Relaxed structures from a DFT study of CO2 adsorbed on Si-terminated MnP-type RhSi(011) (axes b < a < c)

They can include metastable forms and reference structures, such as a clean host or a free molecule. Learned potentials proposed many of the starting structures, and made any amorphous part.

A slab (CO2Rh48Si48), relaxed in rev-vdW-DF2 with the first 48 atoms held:
99
Lattice="13.2151 0 0 -5.5688 11.9845 0 0 0 22.5" pbc="T T F"
Si 12.645 1.027 6
Si 5.431 1.414 6
Si 7.949 4.023 6
Si 0.735 4.41 6
Si 3.253 7.019 6
Si 9.255 7.406 6
Si -1.443 10.016 6
Si 4.559 10.403 6
Rh 10.353 0.718 6.726
Rh 1.421 2.201 6.726
Rh 5.657 3.714 6.726
Rh 9.94 5.197 6.726
Rh 0.961 6.71 6.726
Rh 5.244 8.194 6.726
Rh -3.735 9.707 6.726
Rh 0.548 11.19 6.726
Rh 3.475 0.243 6.992
Rh 7.711 1.756 6.992
Rh -1.221 3.239 6.992
Rh 3.015 4.752 6.992
Rh 7.298 6.235 6.992
Rh -1.681 7.748 6.992
Rh 2.602 9.231 6.992
Rh 6.838 10.744 6.992
Si 3.701 2.543 7.718
Si 9.702 2.93 7.718
Si -0.995 5.539 7.718
Si 5.006 5.926 7.718
Si 7.524 8.535 7.718
Si 0.31 8.922 7.718
Si 2.828 11.531 7.718
Si -4.386 11.918 7.718
Si 0.161 2.173 8.795
Si 6.162 2.559 8.795
Si 8.68 5.169 8.795
Si 1.466 5.556 8.795
Si 3.984 8.165 8.795
Si -3.23 8.552 8.795
Si -0.712 11.161 8.795
Si 5.289 11.548 8.795
Rh 6.848 0.35 9.521
Rh 11.084 1.863 9.521
Rh 2.152 3.346 9.521
Rh 6.388 4.859 9.521
Rh -2.544 6.343 9.521
Rh 1.692 7.856 9.521
Rh 5.975 9.339 9.521
Rh -3.004 10.852 9.521
Rh 4.222 1.394 9.731
Rh -0.464 4.394 9.719
Rh 3.745 5.916 9.731
Rh 8.047 7.384 9.725
Rh -0.951 8.914 9.723
Rh 3.349 10.384 9.732
Rh 7.568 11.908 9.732
Rh 8.46 2.948 9.775
Si 9.126 0.708 10.487
Si 1.928 1.082 10.481
Si 4.42 3.703 10.481
Si 10.477 4.094 10.467
Si -0.267 6.702 10.48
Si 5.752 7.077 10.481
Si 8.252 9.693 10.48
Si 1.055 10.069 10.485
Si 5.609 0.459 11.667
Si 11.697 0.792 11.665
Si 0.906 3.454 11.663
Si 6.962 3.768 11.654
Si 9.467 6.438 11.669
Si 2.308 6.789 11.672
Si 4.74 9.45 11.665
Si -2.381 9.78 11.661
Rh -1.411 3.175 12.222
Rh 7.135 6.153 12.247
Rh -1.673 7.572 12.234
Rh 3.308 0.169 12.264
Rh 7.702 1.562 12.261
Rh 3.005 4.574 12.257
Rh 2.439 9.153 12.264
Rh 6.839 10.564 12.257
Rh 0.705 1.165 12.495
Rh 4.997 2.635 12.504
Rh 9.152 4.138 12.519
Rh 0.311 5.622 12.491
Rh 4.54 7.158 12.502
Rh 8.841 8.622 12.493
Rh -0.159 10.152 12.501
Rh 4.143 11.624 12.505
Si 2.696 2.344 13.048
Si 5.226 4.947 13.048
Si 6.542 8.329 13.033
Si -4.152 10.931 13.041
Si 9.944 1.942 13.066
Si 0.53 7.929 13.057
Si 1.835 11.325 13.051
Si -1.953 5.342 13.175
C 9.332 4.74 14.497
O 10.518 5.324 14.749
O 8.474 4.507 15.304

A slab (CO2Rh48Si48), relaxed in rev-vdW-DF2 with the first 48 atoms held:
99
Lattice="13.2151 0 0 -5.5688 11.9845 0 0 0 22.5" pbc="T T F"
Si 12.645 1.027 6
Si 5.431 1.414 6
Si 7.949 4.023 6
Si 0.735 4.41 6
Si 3.253 7.019 6
Si 9.255 7.406 6
Si -1.443 10.016 6
Si 4.559 10.403 6
Rh 10.353 0.718 6.726
Rh 1.421 2.201 6.726
Rh 5.657 3.714 6.726
Rh 9.94 5.197 6.726
Rh 0.961 6.71 6.726
Rh 5.244 8.194 6.726
Rh -3.735 9.707 6.726
Rh 0.548 11.19 6.726
Rh 3.475 0.243 6.992
Rh 7.711 1.756 6.992
Rh -1.221 3.239 6.992
Rh 3.015 4.752 6.992
Rh 7.298 6.235 6.992
Rh -1.681 7.748 6.992
Rh 2.602 9.231 6.992
Rh 6.838 10.744 6.992
Si 3.701 2.543 7.718
Si 9.702 2.93 7.718
Si -0.995 5.539 7.718
Si 5.006 5.926 7.718
Si 7.524 8.535 7.718
Si 0.31 8.922 7.718
Si 2.828 11.531 7.718
Si -4.386 11.918 7.718
Si 0.161 2.173 8.795
Si 6.162 2.559 8.795
Si 8.68 5.169 8.795
Si 1.466 5.556 8.795
Si 3.984 8.165 8.795
Si -3.23 8.552 8.795
Si -0.712 11.161 8.795
Si 5.289 11.548 8.795
Rh 6.848 0.35 9.521
Rh 11.084 1.863 9.521
Rh 2.152 3.346 9.521
Rh 6.388 4.859 9.521
Rh -2.544 6.343 9.521
Rh 1.692 7.856 9.521
Rh 5.975 9.339 9.521
Rh -3.004 10.852 9.521
Rh 4.223 1.395 9.732
Rh 8.441 2.92 9.73
Rh -0.473 4.386 9.725
Rh 3.745 5.915 9.731
Rh 8.049 7.387 9.726
Rh 3.352 10.382 9.729
Rh 7.569 11.907 9.733
Rh -0.953 8.905 9.767
Si 9.128 0.708 10.487
Si 1.93 1.082 10.486
Si 4.427 3.703 10.482
Si 10.459 4.079 10.477
Si -0.275 6.692 10.47
Si 5.755 7.077 10.476
Si 8.254 9.693 10.482
Si 1.068 10.073 10.472
Si 5.619 0.472 11.665
Si 11.711 0.798 11.67
Si 0.913 3.458 11.662
Si 7.003 3.786 11.661
Si 9.468 6.424 11.657
Si 2.316 6.787 11.661
Si 4.75 9.458 11.665
Si -2.387 9.804 11.656
Rh 7.145 6.162 12.244
Rh 3.321 0.178 12.27
Rh 7.715 1.577 12.265
Rh -1.388 3.166 12.266
Rh 3.01 4.581 12.255
Rh 2.451 9.155 12.261
Rh 6.846 10.566 12.264
Rh -1.744 7.59 12.369
Rh 0.722 1.169 12.507
Rh 5.014 2.648 12.506
Rh 9.23 4.149 12.456
Rh 0.292 5.635 12.461
Rh 4.545 7.161 12.496
Rh 8.841 8.634 12.499
Rh -0.152 10.149 12.473
Rh 4.151 11.632 12.506
Si 2.712 2.352 13.046
Si 5.245 4.953 13.041
Si 0.564 7.93 13.029
Si 6.543 8.332 13.039
Si 1.842 11.33 13.034
Si 9.944 1.955 13.061
Si -4.147 10.943 13.052
Si -1.991 5.299 13.211
C -2.199 7.381 14.407
O -2.242 6.062 14.75
O -2.361 8.277 15.192

A slab (CO2Rh48Si48), relaxed in rev-vdW-DF2 with the first 48 atoms held:
99
Lattice="13.2151 0 0 -5.5688 11.9845 0 0 0 22.5" pbc="T T F"
Si 12.645 1.027 6
Si 5.431 1.414 6
Si 7.949 4.023 6
Si 0.735 4.41 6
Si 3.253 7.019 6
Si 9.255 7.406 6
Si -1.443 10.016 6
Si 4.559 10.403 6
Rh 10.353 0.718 6.726
Rh 1.421 2.201 6.726
Rh 5.657 3.714 6.726
Rh 9.94 5.197 6.726
Rh 0.961 6.71 6.726
Rh 5.244 8.194 6.726
Rh -3.735 9.707 6.726
Rh 0.548 11.19 6.726
Rh 3.475 0.243 6.992
Rh 7.711 1.756 6.992
Rh -1.221 3.239 6.992
Rh 3.015 4.752 6.992
Rh 7.298 6.235 6.992
Rh -1.681 7.748 6.992
Rh 2.602 9.231 6.992
Rh 6.838 10.744 6.992
Si 3.701 2.543 7.718
Si 9.702 2.93 7.718
Si -0.995 5.539 7.718
Si 5.006 5.926 7.718
Si 7.524 8.535 7.718
Si 0.31 8.922 7.718
Si 2.828 11.531 7.718
Si -4.386 11.918 7.718
Si 0.161 2.173 8.795
Si 6.162 2.559 8.795
Si 8.68 5.169 8.795
Si 1.466 5.556 8.795
Si 3.984 8.165 8.795
Si -3.23 8.552 8.795
Si -0.712 11.161 8.795
Si 5.289 11.548 8.795
Rh 6.848 0.35 9.521
Rh 11.084 1.863 9.521
Rh 2.152 3.346 9.521
Rh 6.388 4.859 9.521
Rh -2.544 6.343 9.521
Rh 1.692 7.856 9.521
Rh 5.975 9.339 9.521
Rh -3.004 10.852 9.521
Rh 4.22 1.384 9.718
Rh 8.441 2.921 9.729
Rh -0.472 4.391 9.733
Rh 8.048 7.385 9.734
Rh -0.951 8.91 9.731
Rh 3.349 10.383 9.731
Rh 7.572 11.912 9.737
Rh 3.74 5.913 9.753
Si 4.443 3.706 10.43
Si 9.122 0.709 10.479
Si 1.936 1.08 10.481
Si 10.443 4.082 10.48
Si -0.269 6.699 10.479
Si 5.778 7.064 10.463
Si 8.254 9.696 10.487
Si 1.058 10.066 10.485
Si 2.297 6.8 11.647
Si 5.609 0.44 11.657
Si 11.695 0.79 11.662
Si 0.927 3.429 11.665
Si 6.983 3.807 11.69
Si 9.433 6.457 11.669
Si 4.751 9.475 11.666
Si -2.381 9.776 11.667
Rh 7.698 1.584 12.246
Rh 3.301 0.158 12.264
Rh -1.384 3.163 12.254
Rh 2.999 4.564 12.286
Rh 7.133 6.158 12.29
Rh -1.674 7.564 12.265
Rh 2.451 9.159 12.268
Rh 6.842 10.571 12.272
Rh 4.998 2.618 12.379
Rh 4.529 7.155 12.423
Rh 0.708 1.159 12.486
Rh 9.228 4.167 12.502
Rh 0.329 5.627 12.495
Rh 8.84 8.632 12.504
Rh -0.151 10.148 12.508
Rh 4.135 11.639 12.507
Si 9.928 1.958 13.037
Si -1.981 5.334 13.038
Si 0.549 7.938 13.05
Si 6.524 8.332 13.044
Si 1.837 11.337 13.046
Si -4.145 10.929 13.063
Si 2.688 2.281 13.18
Si 5.252 4.982 13.181
C 3.348 4.192 14.226
O 2.801 3.14 14.785
O 4.378 4.764 14.8

A slab (CO2Rh48Si48), relaxed in rev-vdW-DF2 with the first 48 atoms held:
99
Lattice="13.2151 0 0 -5.5688 11.9845 0 0 0 22.5" pbc="T T F"
Si 12.645 1.027 6
Si 5.431 1.414 6
Si 7.949 4.023 6
Si 0.735 4.41 6
Si 3.253 7.019 6
Si 9.255 7.406 6
Si -1.443 10.016 6
Si 4.559 10.403 6
Rh 10.353 0.718 6.726
Rh 1.421 2.201 6.726
Rh 5.657 3.714 6.726
Rh 9.94 5.197 6.726
Rh 0.961 6.71 6.726
Rh 5.244 8.194 6.726
Rh -3.735 9.707 6.726
Rh 0.548 11.19 6.726
Rh 3.475 0.243 6.992
Rh 7.711 1.756 6.992
Rh -1.221 3.239 6.992
Rh 3.015 4.752 6.992
Rh 7.298 6.235 6.992
Rh -1.681 7.748 6.992
Rh 2.602 9.231 6.992
Rh 6.838 10.744 6.992
Si 3.701 2.543 7.718
Si 9.702 2.93 7.718
Si -0.995 5.539 7.718
Si 5.006 5.926 7.718
Si 7.524 8.535 7.718
Si 0.31 8.922 7.718
Si 2.828 11.531 7.718
Si -4.386 11.918 7.718
Si 0.161 2.173 8.795
Si 6.162 2.559 8.795
Si 8.68 5.169 8.795
Si 1.466 5.556 8.795
Si 3.984 8.165 8.795
Si -3.23 8.552 8.795
Si -0.712 11.161 8.795
Si 5.289 11.548 8.795
Rh 6.848 0.35 9.521
Rh 11.084 1.863 9.521
Rh 2.152 3.346 9.521
Rh 6.388 4.859 9.521
Rh -2.544 6.343 9.521
Rh 1.692 7.856 9.521
Rh 5.975 9.339 9.521
Rh -3.004 10.852 9.521
Rh 4.225 1.395 9.732
Rh 8.445 2.922 9.736
Rh 3.743 5.916 9.729
Rh 8.05 7.385 9.735
Rh -0.953 8.935 9.697
Rh 3.349 10.383 9.736
Rh 7.568 11.908 9.73
Rh -0.448 4.418 9.774
Si -0.279 6.752 10.394
Si 9.124 0.708 10.485
Si 1.935 1.071 10.478
Si 4.427 3.706 10.482
Si 10.44 4.082 10.506
Si 5.753 7.073 10.483
Si 8.251 9.694 10.475
Si 1.059 10.068 10.493
Si 5.622 0.456 11.671
Si 11.695 0.776 11.667
Si 0.913 3.386 11.66
Si 7.019 3.787 11.669
Si 9.459 6.42 11.705
Si 2.29 6.798 11.685
Si 4.734 9.444 11.665
Si -2.377 9.766 11.656
Rh -1.681 7.545 12.128
Rh -1.406 3.131 12.24
Rh 3.321 0.154 12.259
Rh 7.714 1.577 12.264
Rh 2.994 4.564 12.252
Rh 7.141 6.153 12.265
Rh 2.436 9.147 12.274
Rh 6.839 10.553 12.258
Rh 0.26 5.542 12.411
Rh 0.716 1.134 12.497
Rh 5.013 2.637 12.498
Rh 4.534 7.152 12.501
Rh 8.843 8.612 12.483
Rh -0.162 10.141 12.506
Rh 4.137 11.614 12.497
Rh 9.243 4.163 12.554
Si 2.718 2.322 13.047
Si 5.231 4.942 13.026
Si 6.537 8.327 13.04
Si -4.142 10.911 13.041
Si 9.944 1.929 13.072
Si 0.527 7.953 13.149
Si 1.836 11.317 13.063
Si -1.979 5.288 13.233
C -0.086 6.079 14.311
O 0.441 7.173 14.792
O -1.159 5.57 14.867
